Relaxed crystal structures

PdF2 (Pbcn), relaxed in r2SCAN:
{"group": "Pbcn", "cell": {"a": 4.836, "b": 6.109, "c": 5.592}, "sites": [["Pd", "4c", 0, 0.1396, 0.25], ["F", "8d", 0.2611, 0.3799, 0.4193]]}

Pd2OF2 (C2/c), relaxed in r2SCAN:
{"group": "C2/c", "cell": {"a": 12.839, "b": 4.097, "c": 7.846, "beta": 135.61}, "sites": [["Pd", "8f", 0.3432, 0.019, 0.0133], ["O", "4e", 0, 0.2003, 0.75], ["F", "8f", 0.1668, 0.692, 0.7492]]}

Pd2OF2 (C2/c), relaxed in r2SCAN:
{"group": "C2/c", "cell": {"a": 11.987, "b": 4.309, "c": 5.42, "beta": 106.38}, "sites": [["Pd", "8f", 0.0896, 0.25, 0.0521], ["O", "4e", 0, 0.5052, 0.75], ["F", "8f", 0.1777, 0.01, 0.8508]]}

PdClF (P21/c), relaxed in r2SCAN:
{"group": "P2_1/c", "cell": {"a": 9.827, "b": 4.306, "c": 5.851, "beta": 113.21}, "sites": [["Pd", "2a", 0, 0, 0], ["Pd", "2b", 0.5, 0, 0], ["F", "4e", 0.0902, 0.2964, 0.2833], ["Cl", "4e", 0.3566, 0.8605, 0.2131]]}

NiPdO2 (R-3m), relaxed in r2SCAN:
{"group": "R-3m", "cell": {"a": 3.018, "c": 15.529}, "sites": [["Ni", "3a", 0, 0, 0], ["Pd", "3b", 0, 0, 0.5], ["O", "6c", 0, 0, 0.2624]]}

PdF2 (P-1), relaxed in r2SCAN:
{"group": "P-1", "cell": {"a": 5.814, "b": 4.3, "c": 6.771, "alpha": 83.91, "beta": 107.94, "gamma": 63}, "sites": [["Pd", "2i", 0.3571, 0.8025, 0.1005], ["Pd", "1b", 0, 0, 0.5], ["F", "2i", 0.3749, 0.2944, 0.0818], ["F", "2i", 0.0133, 0.9624, 0.2101], ["F", "2i", 0.7252, 0.5296, 0.3917]]}

Pd2ClF3 (P-1), relaxed in r2SCAN:
{"group": "P-1", "cell": {"a": 5.991, "b": 4.317, "c": 9.447, "alpha": 93.74, "beta": 102.59, "gamma": 62.1}, "sites": [["Pd", "2i", 0.3294, 0.847, 0.0655], ["Pd", "2i", 0.8768, 0.2035, 0.3359], ["F", "2i", 0.3577, 0.3271, 0.0543], ["F", "2i", 0.9614, 0.0477, 0.1373], ["F", "2i", 0.6154, 0.6918, 0.26], ["Cl", "2i", 0.8108, 0.3334, 0.5666]]}

PdF2 (Cmmm), relaxed in r2SCAN:
{"group": "Cmmm", "cell": {"a": 7.819, "b": 10.82, "c": 3.414}, "sites": [["Pd", "4f", 0.25, 0.25, 0.5], ["Pd", "2a", 0, 0, 0], ["F", "8p", 0.181, 0.1288, 0], ["F", "4j", 0, 0.3123, 0.5]]}

PdF2 (P42/mnm), relaxed in PBE0:
{"group": "P4_2/mnm", "cell": {"a": 5.033, "c": 3.365}, "sites": [["Pd", "2a", 0, 0, 0], ["F", "4f", 0.3044, 0.3044, 0]]}

PdF2 (I41/amd), relaxed in PBE0:
{"group": "I4_1/amd", "origin": 1, "cell": {"a": 4.316, "c": 9.968}, "sites": [["Pd", "4a", 0, 0, 0], ["F", "8e", 0, 0, 0.2194]]}

PdClF (Pmn21), relaxed in r2SCAN:
{"group": "Pmn2_1", "cell": {"a": 3.542, "b": 5.417, "c": 5.392}, "sites": [["Pd", "2a", 0, 0.7829, 0], ["F", "2a", 0, 0.0735, 0.7153], ["Cl", "2a", 0, 0.4057, 0.254]]}

Pd2ClF3 (Pmn21), relaxed in r2SCAN:
{"group": "Pmn2_1", "cell": {"a": 3.445, "b": 10.335, "c": 5.216}, "sites": [["Pd", "2a", 0, 0.3467, 0.0059], ["Pd", "2a", 0, 0.8867, 0], ["F", "2a", 0, 0.0354, 0.7104], ["F", "2a", 0, 0.7379, 0.2916], ["F", "2a", 0, 0.1876, 0.2815], ["Cl", "2a", 0, 0.5537, 0.7675]]}

Pd2ClF3 (Pmn21), relaxed in r2SCANh:
{"group": "Pmn2_1", "cell": {"a": 3.449, "b": 10.342, "c": 5.196}, "sites": [["Pd", "2a", 0, 0.3455, 0.0059], ["Pd", "2a", 0, 0.887, 0], ["F", "2a", 0, 0.0357, 0.7094], ["F", "2a", 0, 0.7382, 0.2935], ["F", "2a", 0, 0.1867, 0.2816], ["Cl", "2a", 0, 0.5565, 0.7723]]}
